Relaxed structures from a DFT study of interstitial Cu at the triple Shockley stacking fault (5,3) on (0001) in SiC (P63mc); 4H polytype

They can include metastable forms, forms that only their symmetry keeps from distorting, and reference structures, such as a clean host or a free molecule. Many lattices were held, and may come from another functional. Learned potentials proposed many of the starting structures, and made any amorphous part.

A periodic cell with the fault and a point defect at one site (144 C, 1 Cu and 144 Si atoms, charge +1), relaxed in r2SCAN:
289
Lattice="9.2277 -5.3276 0 0 10.6552 0 -1.538 -0.8879 30.1988" pbc="T T T"
Si 7.685 -2.66 0.001
Si 6.167 -0.001 0.006
Si 9.223 0.013 0.006
Si 4.621 2.668 0.002
Si 7.682 2.653 0.006
Si 3.083 5.341 0.006
Si 6.138 5.327 0.006
Si 1.539 7.985 0.002
Si 4.623 7.981 0.006
Cu 1.537 0.888 1.294
C 4.618 -2.668 1.902
C 7.664 -2.648 1.901
C -0.064 -0.037 1.926
C 3.141 -0.036 1.926
C 6.159 0.001 1.902
C 1.539 2.739 1.926
C 4.642 2.68 1.901
C 7.688 2.659 1.902
C -0.002 5.333 1.902
C 3.08 5.333 1.902
C 6.147 5.329 1.902
C 1.539 7.961 1.901
Si 6.142 -3.557 2.537
Si 4.648 -0.906 2.547
Si 7.69 -0.875 2.537
Si 6.164 1.771 2.537
Si 7.657 4.421 2.547
Si 1.539 4.479 2.547
Si 4.616 4.453 2.537
Si -0.009 7.098 2.537
Si 3.087 7.098 2.537
Si 1.539 -0.989 2.603
Si -0.087 1.827 2.603
Si 3.165 1.828 2.603
C 6.153 -3.553 4.42
C 1.539 -0.896 4.449
C 4.621 -0.891 4.426
C 7.692 -0.886 4.42
C -0.006 1.781 4.449
C 3.084 1.781 4.448
C 6.153 1.775 4.421
C 1.539 4.448 4.426
C 4.613 4.442 4.421
C 7.684 4.437 4.426
C -0.001 7.105 4.421
C 3.079 7.105 4.42
Si 7.679 -4.446 5.073
Si 3.088 -1.782 5.072
Si 6.158 -1.778 5.064
Si 1.539 0.889 5.067
Si 4.626 0.882 5.073
Si 7.691 0.889 5.062
Si 6.147 3.549 5.065
Si 0.001 3.566 5.072
Si 3.077 3.566 5.073
Si 1.539 6.222 5.064
Si 4.615 6.216 5.062
Si -0.011 8.873 5.073
C 6.154 -1.777 6.949
C 1.538 0.888 6.948
C 7.689 0.888 6.948
C 6.149 3.55 6.949
C 1.538 6.219 6.949
C 4.613 6.216 6.948
C 7.687 -4.442 6.953
C 3.078 -1.777 6.953
C 4.616 0.886 6.953
C 0 3.555 6.953
C 3.075 3.555 6.953
C -0.003 8.879 6.953
Si 6.15 -3.552 7.582
Si 1.538 -0.889 7.58
Si 4.616 -0.89 7.583
Si 7.689 -0.887 7.582
Si -0.001 1.777 7.58
Si 3.076 1.777 7.58
Si 6.153 1.776 7.582
Si 1.537 4.443 7.583
Si 4.614 4.441 7.582
Si 7.686 4.438 7.583
Si -0.001 7.103 7.582
Si 3.076 7.103 7.582
C 6.151 -3.552 9.46
C 1.537 -0.888 9.459
C 4.614 -0.889 9.461
C 7.689 -0.888 9.46
C -0.001 1.776 9.459
C 3.075 1.776 9.459
C 6.151 1.776 9.46
C 1.537 4.44 9.461
C 4.613 4.44 9.46
C 7.688 4.439 9.461
C -0.001 7.103 9.46
C 3.075 7.103 9.46
Si 4.613 -2.664 10.091
Si 7.689 -2.664 10.09
Si -0.001 0 10.09
Si 3.075 0 10.09
Si 6.151 0 10.091
Si 1.537 2.664 10.09
Si 4.613 2.664 10.09
Si 7.689 2.663 10.091
Si -0.001 5.328 10.091
Si 3.075 5.328 10.091
Si 6.151 5.328 10.091
Si 1.537 7.991 10.09
C 4.614 -2.664 11.972
C 7.69 -2.664 11.971
C 0 0 11.971
C 3.076 0 11.971
C 6.152 0 11.972
C 1.538 2.664 11.971
C 4.613 2.664 11.971
C 7.689 2.664 11.972
C 0 5.328 11.972
C 3.076 5.328 11.972
C 6.151 5.328 11.972
C 1.538 7.992 11.971
Si 7.69 -4.44 12.6
Si 3.076 -1.776 12.6
Si 6.152 -1.776 12.6
Si 1.538 0.888 12.599
Si 4.614 0.888 12.6
Si 7.69 0.888 12.6
Si 0 3.552 12.6
Si 3.076 3.552 12.6
Si 6.151 3.552 12.6
Si 1.538 6.216 12.6
Si 4.614 6.216 12.6
Si 0 8.88 12.6
C 7.69 -4.439 14.483
C 3.076 -1.776 14.483
C 6.152 -1.776 14.483
C 1.538 0.888 14.483
C 4.614 0.888 14.483
C 7.69 0.888 14.483
C 0 3.552 14.483
C 3.076 3.552 14.483
C 6.152 3.552 14.483
C 1.538 6.216 14.483
C 4.614 6.216 14.483
C 0 8.88 14.483
Si 6.152 -3.552 15.109
Si 1.538 -0.888 15.109
Si 4.614 -0.888 15.108
Si 7.69 -0.888 15.109
Si 0 1.776 15.109
Si 3.076 1.776 15.108
Si 6.152 1.776 15.109
Si 1.538 4.44 15.108
Si 4.614 4.44 15.109
Si 7.69 4.44 15.109
Si 0 7.104 15.109
Si 3.076 7.104 15.109
C 6.152 -3.551 16.993
C 1.538 -0.887 16.993
C 4.614 -0.887 16.993
C 7.69 -0.888 16.993
C 0.001 1.776 16.993
C 3.076 1.776 16.993
C 6.152 1.776 16.993
C 1.538 4.44 16.993
C 4.614 4.44 16.993
C 7.69 4.44 16.993
C 0.001 7.104 16.993
C 3.076 7.104 16.993
Si 4.614 -2.663 17.622
Si 7.69 -2.663 17.622
Si 0.001 0 17.622
Si 3.076 0 17.622
Si 6.152 0 17.621
Si 1.538 2.664 17.622
Si 4.614 2.664 17.622
Si 7.69 2.664 17.622
Si 0 5.328 17.622
Si 3.076 5.328 17.621
Si 6.152 5.328 17.622
Si 1.538 7.992 17.622
C 4.615 -2.663 19.514
C 7.69 -2.663 19.514
C 0.001 0 19.514
C 3.076 0 19.514
C 6.152 0 19.514
C 1.538 2.664 19.514
C 4.614 2.664 19.514
C 7.69 2.664 19.514
C 0 5.328 19.514
C 3.076 5.328 19.514
C 6.152 5.328 19.514
C 1.538 7.992 19.514
Si 6.152 -3.551 20.134
Si 1.538 -0.888 20.134
Si 4.614 -0.888 20.133
Si 7.69 -0.888 20.133
Si 0 1.776 20.134
Si 3.076 1.776 20.134
Si 6.152 1.776 20.133
Si 1.538 4.44 20.133
Si 4.614 4.44 20.133
Si 7.69 4.44 20.134
Si 0 7.104 20.134
Si 3.076 7.104 20.133
C 6.152 -3.552 22.023
C 1.538 -0.888 22.023
C 4.614 -0.888 22.022
C 7.69 -0.888 22.022
C 0 1.776 22.023
C 3.076 1.776 22.023
C 6.151 1.776 22.022
C 1.538 4.44 22.022
C 4.613 4.439 22.022
C 7.689 4.44 22.023
C 0 7.103 22.023
C 3.076 7.103 22.022
Si 7.689 -4.44 22.643
Si 3.076 -1.776 22.642
Si 6.152 -1.776 22.642
Si 1.538 0.888 22.643
Si 4.614 0.887 22.642
Si 7.689 0.888 22.642
Si 0 3.552 22.642
Si 3.075 3.552 22.642
Si 6.151 3.551 22.642
Si 1.538 6.215 22.642
Si 4.613 6.215 22.642
Si 0 8.879 22.643
C 7.689 -4.439 24.534
C 3.078 -1.777 24.534
C 6.153 -1.775 24.532
C 1.538 0.888 24.534
C 4.614 0.887 24.533
C 7.689 0.888 24.533
C 0 3.554 24.534
C 3.075 3.553 24.532
C 6.15 3.551 24.534
C 1.539 6.216 24.533
C 4.613 6.214 24.533
C 0 8.879 24.534
Si 4.618 -2.666 25.155
Si 7.69 -2.662 25.155
Si 0 0 25.156
Si 3.078 -0.001 25.155
Si 6.152 0 25.159
Si 1.538 2.666 25.155
Si 4.61 2.662 25.155
Si 7.688 2.663 25.155
Si 0 5.332 25.155
Si 3.076 5.328 25.159
Si 6.15 5.327 25.155
Si 1.54 7.991 25.155
C 4.623 -2.669 27.052
C 7.692 -2.66 27.054
C 0.001 0 27.055
C 3.079 -0.003 27.054
C 6.152 0 27.059
C 1.537 2.668 27.054
C 4.605 2.659 27.052
C 7.686 2.664 27.054
C 0 5.338 27.052
C 3.076 5.328 27.059
C 6.15 5.324 27.054
C 1.543 7.991 27.054
Si 7.687 -4.437 27.66
Si 3.089 -1.783 27.656
Si 6.155 -1.775 27.676
Si 1.542 0.89 27.659
Si 4.614 0.885 27.676
Si 7.688 0.89 27.676
Si 6.139 3.545 27.656
Si 0.001 3.567 27.656
Si 3.074 3.553 27.676
Si 1.54 6.218 27.676
Si 4.615 6.213 27.676
Si 0.001 8.876 27.66
C 3.117 -1.798 29.547
C 6.113 3.529 29.547
C 0.001 3.598 29.547
C 7.679 -4.433 29.556
C 6.16 -1.775 29.572
C 1.55 0.895 29.555
C 4.612 0.882 29.572
C 7.687 0.894 29.572
C 3.07 3.553 29.572
C 1.543 6.222 29.572
C 4.618 6.21 29.572
C 0.001 8.867 29.556
Si 1.609 -0.927 30.137
Si 0.001 1.857 30.137
Si 7.62 4.4 30.137

A periodic cell with the fault and a point defect at one site (144 C, 1 Cu and 144 Si atoms, charge +1), relaxed in r2SCAN:
289
Lattice="9.2277 -5.3276 0 0 10.6552 0 -1.538 -0.8879 30.1988" pbc="T T T"
Si 4.614 -2.665 0.018
Si 7.69 -2.665 0.018
Si 0.001 -0.001 0.018
Si 3.077 -0.001 0.018
Si 6.152 -0.001 0.018
Si 1.539 2.663 0.018
Si 4.614 2.663 0.018
Si 7.69 2.663 0.018
Si 0.001 5.327 0.018
Si 3.077 5.327 0.018
Si 6.152 5.327 0.018
Si 1.538 7.99 0.018
C 4.615 -2.664 1.906
C 7.691 -2.665 1.906
C 0.001 -0.001 1.906
C 3.077 -0.001 1.906
C 6.153 -0.001 1.906
C 1.539 2.663 1.906
C 4.615 2.663 1.906
C 7.691 2.663 1.906
C 0.002 5.327 1.906
C 3.077 5.327 1.906
C 6.153 5.327 1.906
C 1.539 7.991 1.906
Si 6.153 -3.552 2.531
Si 1.539 -0.889 2.53
Si 4.615 -0.889 2.53
Si 7.691 -0.889 2.531
Si 0.001 1.775 2.53
Si 3.077 1.775 2.53
Si 6.153 1.775 2.53
Si 1.539 4.439 2.53
Si 4.615 4.439 2.531
Si 7.691 4.439 2.53
Si 0.001 7.103 2.531
Si 3.077 7.103 2.531
C 6.153 -3.553 4.414
C 1.539 -0.889 4.414
C 4.615 -0.889 4.414
C 7.691 -0.889 4.414
C 0.001 1.775 4.414
C 3.077 1.775 4.414
C 6.153 1.775 4.414
C 1.539 4.439 4.414
C 4.615 4.439 4.414
C 7.691 4.439 4.414
C 0.001 7.103 4.414
C 3.077 7.103 4.414
Si 7.691 -4.441 5.043
Si 3.077 -1.777 5.043
Si 6.153 -1.777 5.044
Si 1.539 0.887 5.043
Si 4.615 0.887 5.043
Si 7.691 0.887 5.043
Si 0.001 3.551 5.043
Si 3.077 3.551 5.043
Si 6.153 3.551 5.044
Si 1.539 6.215 5.044
Si 4.615 6.215 5.044
Si 0.001 8.878 5.043
C 7.69 -4.441 6.936
C 3.077 -1.777 6.936
C 6.152 -1.777 6.936
C 1.538 0.887 6.935
C 4.614 0.887 6.936
C 7.69 0.887 6.936
C 0.001 3.55 6.936
C 3.076 3.55 6.936
C 6.152 3.55 6.936
C 1.538 6.214 6.936
C 4.614 6.214 6.936
C 0 8.878 6.936
Si 6.152 -3.553 7.556
Si 1.538 -0.889 7.555
Si 4.614 -0.889 7.556
Si 7.69 -0.889 7.556
Si 0.001 1.774 7.555
Si 3.076 1.775 7.555
Si 6.152 1.774 7.556
Si 1.538 4.439 7.556
Si 4.614 4.438 7.556
Si 7.69 4.438 7.556
Si 0 7.102 7.556
Si 3.076 7.102 7.556
C 6.152 -3.553 9.445
C 1.538 -0.889 9.444
C 4.614 -0.889 9.445
C 7.69 -0.889 9.445
C 0.001 1.774 9.444
C 3.076 1.774 9.444
C 6.152 1.774 9.445
C 1.538 4.439 9.445
C 4.614 4.438 9.445
C 7.69 4.438 9.445
C 0 7.103 9.445
C 3.076 7.103 9.445
Si 4.615 -2.665 10.065
Si 7.691 -2.665 10.064
Si 0 -0.001 10.064
Si 3.076 -0.001 10.064
Si 6.153 -0.001 10.065
Si 1.538 2.663 10.064
Si 4.613 2.662 10.064
Si 7.689 2.662 10.065
Si 0 5.327 10.065
Si 3.076 5.327 10.065
Si 6.151 5.326 10.065
Si 1.538 7.991 10.064
C 4.616 -2.665 11.957
C 7.692 -2.666 11.955
C 0 -0.001 11.956
C 3.077 -0.001 11.956
C 6.154 -0.002 11.957
C 1.538 2.663 11.956
C 4.612 2.662 11.955
C 7.689 2.662 11.957
C 0.001 5.328 11.957
C 3.076 5.328 11.957
C 6.151 5.326 11.957
C 1.539 7.993 11.955
Si 7.689 -4.441 12.573
Si 3.078 -1.777 12.573
Si 6.156 -1.779 12.573
Si 1.538 0.887 12.573
Si 4.615 0.886 12.573
Si 7.69 0.887 12.578
Si 6.149 3.549 12.573
Si 0.001 3.552 12.573
Si 3.076 3.552 12.573
Si 1.539 6.219 12.573
Si 4.614 6.215 12.578
Si -0.001 8.878 12.573
C 7.688 -4.443 14.468
C 3.081 -1.776 14.468
C 6.162 -1.781 14.466
C 1.539 0.888 14.469
C 4.617 0.884 14.468
C 7.691 0.888 14.474
C 6.144 3.546 14.466
C 0.003 3.555 14.468
C 3.075 3.555 14.467
C 1.539 6.225 14.466
C 4.615 6.215 14.474
C -0.003 8.879 14.468
Si 6.154 -3.555 15.092
Si 1.539 -0.892 15.076
Si 4.627 -0.895 15.072
Si 7.694 -0.888 15.092
Si -0.002 1.778 15.076
Si 3.08 1.778 15.076
Si 6.152 1.773 15.092
Si 4.612 4.44 15.092
Si 7.678 4.432 15.072
Si 1.539 4.454 15.072
Si -0.001 7.105 15.092
Si 3.079 7.105 15.092
C 6.155 -3.558 16.988
C 1.539 -0.901 16.973
C 4.654 -0.911 16.964
C 7.697 -0.888 16.988
C -0.01 1.782 16.973
C 3.088 1.782 16.973
C 6.15 1.769 16.988
C 4.608 4.44 16.988
C 7.651 4.417 16.963
C 1.539 4.484 16.964
C -0.003 7.109 16.988
C 3.081 7.109 16.988
Si 4.623 -2.676 17.62
Si 7.684 -2.661 17.616
Si -0.069 -0.04 17.554
Si 3.146 -0.04 17.554
Si 6.167 -0.002 17.62
Si 1.539 2.743 17.554
Si 4.621 2.667 17.616
Si 7.682 2.652 17.62
Si -0.005 5.34 17.62
Si 3.083 5.34 17.62
Si 6.138 5.326 17.62
Si 1.539 7.984 17.616
Cu 1.538 0.887 18.921
C 4.617 -2.669 19.516
C 7.663 -2.649 19.515
C -0.066 -0.039 19.54
C 3.142 -0.038 19.54
C 6.158 0 19.516
C 1.539 2.739 19.54
C 4.642 2.679 19.515
C 7.688 2.658 19.516
C -0.002 5.332 19.516
C 3.08 5.332 19.516
C 6.147 5.327 19.516
C 1.538 7.959 19.515
Si 6.141 -3.558 20.151
Si 1.538 -0.992 20.218
Si 4.648 -0.908 20.162
Si 7.69 -0.876 20.151
Si -0.089 1.827 20.218
Si 3.166 1.827 20.218
Si 6.163 1.769 20.151
Si 7.656 4.419 20.162
Si 1.538 4.478 20.161
Si 4.615 4.451 20.151
Si -0.01 7.096 20.151
Si 3.087 7.096 20.151
C 6.151 -3.555 22.035
C 4.62 -0.893 22.041
C 7.691 -0.888 22.035
C 6.152 1.773 22.035
C 1.538 4.446 22.041
C 4.612 4.44 22.035
C 7.683 4.435 22.041
C -0.002 7.103 22.035
C 3.077 7.103 22.035
C 1.538 -0.898 22.064
C -0.008 1.779 22.064
C 3.083 1.779 22.064
Si 7.678 -4.447 22.682
Si 3.087 -1.784 22.682
Si 6.157 -1.78 22.674
Si 1.538 0.887 22.677
Si 4.625 0.88 22.682
Si 7.689 0.887 22.672
Si 6.146 3.547 22.674
Si -0.001 3.564 22.682
Si 3.076 3.564 22.682
Si 1.538 6.221 22.674
Si 4.614 6.214 22.672
Si -0.012 8.871 22.682
C 7.687 -4.443 24.556
C 3.078 -1.779 24.556
C 6.154 -1.779 24.552
C 1.537 0.887 24.552
C 4.616 0.885 24.556
C 7.689 0.886 24.551
C 6.149 3.549 24.552
C 0 3.553 24.556
C 3.075 3.553 24.556
C 1.537 6.217 24.552
C 4.613 6.214 24.551
C -0.003 8.877 24.556
Si 4.616 -2.666 25.191
Si 7.69 -2.665 25.191
Si -0.002 -0.002 25.191
Si 3.077 -0.002 25.191
Si 6.154 -0.003 25.191
Si 1.538 2.664 25.191
Si 4.613 2.662 25.191
Si 7.687 2.661 25.191
Si 0 5.329 25.191
Si 3.075 5.329 25.191
Si 6.149 5.325 25.191
Si 1.538 7.99 25.191
C 4.615 -2.665 27.075
C 7.69 -2.665 27.075
C 0 -0.001 27.075
C 3.076 -0.001 27.075
C 6.153 -0.002 27.075
C 1.538 2.662 27.075
C 4.614 2.662 27.075
C 7.689 2.662 27.075
C 0 5.327 27.075
C 3.076 5.327 27.075
C 6.151 5.326 27.075
C 1.538 7.991 27.075
Si 7.69 -4.441 27.703
Si 3.077 -1.777 27.703
Si 6.153 -1.777 27.704
Si 1.538 0.887 27.703
Si 4.614 0.886 27.703
Si 7.69 0.887 27.704
Si 0 3.551 27.703
Si 3.076 3.551 27.703
Si 6.152 3.55 27.704
Si 1.538 6.215 27.704
Si 4.614 6.214 27.704
Si 0 8.878 27.703
C 7.69 -4.441 29.583
C 3.077 -1.777 29.583
C 6.153 -1.777 29.584
C 1.539 0.887 29.583
C 4.614 0.887 29.583
C 7.69 0.887 29.584
C 0.001 3.551 29.583
C 3.076 3.551 29.583
C 6.152 3.551 29.584
C 1.538 6.215 29.584
C 4.614 6.214 29.584
C 0 8.878 29.583

A periodic cell with the fault and a point defect at one site (144 C, 1 Cu and 144 Si atoms, charge +1), relaxed in r2SCAN:
289
Lattice="9.2277 -5.3276 0 0 10.6552 0 -1.538 -0.8879 30.1988" pbc="T T T"
Si 4.615 -2.665 0.008
Si 7.691 -2.665 0.008
Si 0.001 -0.001 0.009
Si 3.077 -0.001 0.008
Si 6.153 -0.001 0.008
Si 1.539 2.663 0.008
Si 4.615 2.663 0.008
Si 7.691 2.663 0.008
Si 0.001 5.327 0.008
Si 3.077 5.327 0.008
Si 6.153 5.327 0.008
Si 1.539 7.991 0.008
C 4.615 -2.665 1.9
C 7.691 -2.665 1.901
C 0.001 -0.001 1.901
C 3.077 -0.001 1.901
C 6.153 -0.001 1.9
C 1.539 2.663 1.901
C 4.615 2.663 1.901
C 7.691 2.663 1.901
C 0.001 5.327 1.9
C 3.077 5.327 1.9
C 6.153 5.327 1.901
C 1.539 7.991 1.901
Si 6.153 -3.553 2.52
Si 1.539 -0.889 2.52
Si 4.615 -0.889 2.52
Si 7.691 -0.889 2.52
Si 0.001 1.775 2.52
Si 3.077 1.775 2.52
Si 6.153 1.775 2.52
Si 1.539 4.439 2.52
Si 4.615 4.439 2.52
Si 7.691 4.439 2.52
Si 0.001 7.103 2.52
Si 3.077 7.102 2.52
C 6.152 -3.553 4.408
C 1.539 -0.889 4.408
C 4.615 -0.889 4.408
C 7.69 -0.888 4.408
C 0 1.775 4.408
C 3.076 1.775 4.408
C 6.152 1.774 4.408
C 1.538 4.439 4.408
C 4.613 4.439 4.408
C 7.689 4.439 4.408
C 0 7.102 4.408
C 3.077 7.102 4.408
Si 7.689 -4.44 5.032
Si 3.077 -1.778 5.032
Si 6.152 -1.777 5.033
Si 1.538 0.887 5.032
Si 4.613 0.886 5.033
Si 7.69 0.888 5.033
Si 0 3.552 5.032
Si 3.075 3.551 5.033
Si 6.15 3.55 5.032
Si 1.538 6.215 5.033
Si 4.614 6.214 5.033
Si 0 8.878 5.032
C 7.689 -4.441 6.928
C 3.078 -1.779 6.927
C 6.153 -1.777 6.929
C 1.537 0.887 6.928
C 4.612 0.885 6.929
C 7.688 0.888 6.929
C 6.148 3.549 6.927
C -0.001 3.554 6.927
C 3.073 3.55 6.929
C 1.538 6.216 6.929
C 4.614 6.213 6.929
C -0.001 8.878 6.928
Si 6.151 -3.553 7.545
Si 1.54 -0.891 7.539
Si 4.615 -0.891 7.545
Si 7.689 -0.886 7.545
Si -0.001 1.778 7.539
Si 3.075 1.775 7.545
Si 6.148 1.774 7.545
Si 1.537 4.441 7.545
Si 4.611 4.437 7.545
Si 7.686 4.437 7.539
Si -0.001 7.103 7.545
Si 3.078 7.101 7.545
C 6.152 -3.553 9.441
C 1.542 -0.892 9.431
C 4.617 -0.892 9.438
C 7.689 -0.883 9.438
C -0.001 1.781 9.431
C 3.074 1.775 9.441
C 6.146 1.773 9.438
C 1.537 4.444 9.437
C 4.609 4.436 9.438
C 7.684 4.436 9.431
C -0.001 7.103 9.441
C 3.08 7.1 9.438
Si 7.689 -2.656 10.048
Si -0.001 -0.001 10.02
Si 3.083 -0.005 10.048
Si 1.537 2.672 10.048
Si 7.682 2.658 10.048
Si 6.143 5.323 10.048
Si 1.544 7.986 10.048
Si 4.614 -2.665 10.063
Si 6.151 -0.001 10.062
Si 4.612 2.662 10.063
Si -0.001 5.328 10.063
Si 3.075 5.327 10.062
C 7.683 -2.637 11.946
C 0 0 11.875
C 3.102 -0.009 11.946
C 7.669 2.644 11.946
C 1.544 2.69 11.946
C 6.125 5.319 11.946
C 1.558 7.971 11.946
C 4.614 -2.665 11.96
C 6.151 -0.001 11.958
C 4.613 2.663 11.96
C 0 5.327 11.96
C 3.076 5.327 11.958
Si 7.605 -4.391 12.515
Si 1.622 0.936 12.514
Si 0 8.781 12.515
Si 3.081 -1.78 12.586
Si 6.141 -1.765 12.59
Si 4.628 0.891 12.59
Si 7.685 0.873 12.59
Si 6.146 3.548 12.586
Si 0 3.558 12.586
Si 3.086 3.562 12.59
Si 1.542 6.2 12.59
Si 4.599 6.218 12.59
Cu 0 -0.001 13.84
C 7.627 -4.403 14.51
C 3.1 -1.79 14.478
C 6.15 -1.771 14.481
C 1.602 0.925 14.51
C 4.62 0.887 14.481
C 7.687 0.883 14.481
C 6.128 3.538 14.478
C 0.001 3.579 14.478
C 3.078 3.557 14.481
C 1.542 6.211 14.481
C 4.609 6.214 14.481
C 0.001 8.805 14.511
Si 6.121 -3.534 15.127
Si 4.625 -0.883 15.117
Si 7.681 -0.882 15.117
Si 3.108 1.794 15.127
Si 6.152 1.764 15.117
Si 1.548 4.446 15.117
Si 4.604 4.445 15.117
Si 0 7.067 15.127
Si 3.077 7.091 15.117
Si 1.622 -0.936 15.185
Si 0.001 1.872 15.184
Si 7.607 4.392 15.185
C 6.146 -3.548 17.007
C 1.546 -0.891 17.031
C 4.615 -0.886 17
C 7.69 -0.889 17
C 0.002 1.784 17.031
C 3.084 1.78 17.007
C 6.155 1.775 17.001
C 1.54 4.439 17
C 4.616 4.441 17
C 7.685 4.436 17.031
C 0.001 7.095 17.007
C 3.075 7.103 17
Si 4.61 -2.661 17.645
Si 0.001 0 17.648
Si 6.153 0 17.641
Si 4.621 2.667 17.644
Si 0.001 5.321 17.645
Si 3.077 5.328 17.641
Si 7.679 -2.658 17.652
Si 3.089 0.007 17.652
Si 1.551 2.67 17.652
Si 7.692 2.651 17.652
Si 6.142 5.335 17.652
Si 1.539 7.978 17.652
C 4.613 -2.662 19.529
C 7.688 -2.663 19.533
C 0.002 0 19.529
C 3.08 0.002 19.533
C 6.153 0 19.527
C 1.542 2.665 19.533
C 4.618 2.665 19.529
C 7.692 2.661 19.533
C 0.002 5.325 19.529
C 3.077 5.328 19.527
C 6.151 5.33 19.533
C 1.539 7.988 19.533
Si 6.15 -3.55 20.163
Si 1.541 -0.889 20.16
Si 4.617 -0.888 20.161
Si 7.69 -0.887 20.161
Si 0.002 1.777 20.16
Si 3.08 1.778 20.163
Si 6.153 1.775 20.161
Si 1.54 4.44 20.161
Si 4.614 4.44 20.161
Si 7.69 4.439 20.16
Si 0.001 7.1 20.163
Si 3.078 7.102 20.161
C 6.152 -3.552 22.041
C 1.539 -0.889 22.039
C 4.615 -0.889 22.04
C 7.69 -0.888 22.04
C 0.001 1.775 22.039
C 3.078 1.776 22.04
C 6.153 1.775 22.04
C 1.539 4.439 22.04
C 4.614 4.439 22.04
C 7.691 4.439 22.039
C 0.001 7.102 22.041
C 3.077 7.102 22.04
Si 7.691 -4.44 22.669
Si 3.077 -1.777 22.669
Si 6.153 -1.776 22.67
Si 1.539 0.887 22.669
Si 4.615 0.887 22.67
Si 7.691 0.887 22.67
Si 0.001 3.551 22.669
Si 3.077 3.551 22.67
Si 6.153 3.551 22.669
Si 1.539 6.215 22.67
Si 4.615 6.215 22.67
Si 0.001 8.878 22.669
C 7.691 -4.441 24.549
C 3.077 -1.777 24.549
C 1.539 0.887 24.549
C 0.001 3.551 24.549
C 6.153 3.551 24.549
C 0.001 8.879 24.549
C 6.153 -1.777 24.55
C 4.615 0.887 24.55
C 7.691 0.887 24.55
C 3.077 3.551 24.55
C 1.539 6.215 24.55
C 4.615 6.215 24.55
Si 4.615 -2.665 25.182
Si 7.691 -2.665 25.182
Si 0.001 -0.001 25.182
Si 3.077 -0.001 25.182
Si 6.153 -0.001 25.183
Si 1.539 2.663 25.182
Si 4.615 2.663 25.182
Si 7.691 2.663 25.182
Si 0.001 5.327 25.182
Si 3.077 5.327 25.183
Si 6.153 5.327 25.182
Si 1.539 7.991 25.182
C 4.615 -2.665 27.071
C 7.691 -2.665 27.071
C 0.001 -0.001 27.07
C 3.077 -0.001 27.071
C 6.153 -0.001 27.071
C 1.539 2.663 27.07
C 4.615 2.663 27.071
C 7.691 2.663 27.07
C 0.001 5.327 27.071
C 3.077 5.327 27.071
C 6.153 5.327 27.07
C 1.539 7.991 27.071
Si 7.691 -4.441 27.694
Si 3.077 -1.777 27.694
Si 6.153 -1.777 27.694
Si 1.539 0.887 27.694
Si 4.615 0.887 27.694
Si 7.691 0.887 27.694
Si 0.001 3.551 27.694
Si 3.077 3.551 27.694
Si 6.153 3.551 27.694
Si 1.539 6.215 27.694
Si 4.615 6.215 27.694
Si 0.001 8.878 27.694
C 7.691 -4.441 29.578
C 3.077 -1.777 29.578
C 6.153 -1.777 29.578
C 1.539 0.887 29.579
C 4.615 0.887 29.579
C 7.691 0.887 29.579
C 0.001 3.551 29.578
C 3.077 3.551 29.579
C 6.153 3.551 29.579
C 1.539 6.215 29.579
C 4.615 6.215 29.579
C 0.001 8.879 29.579
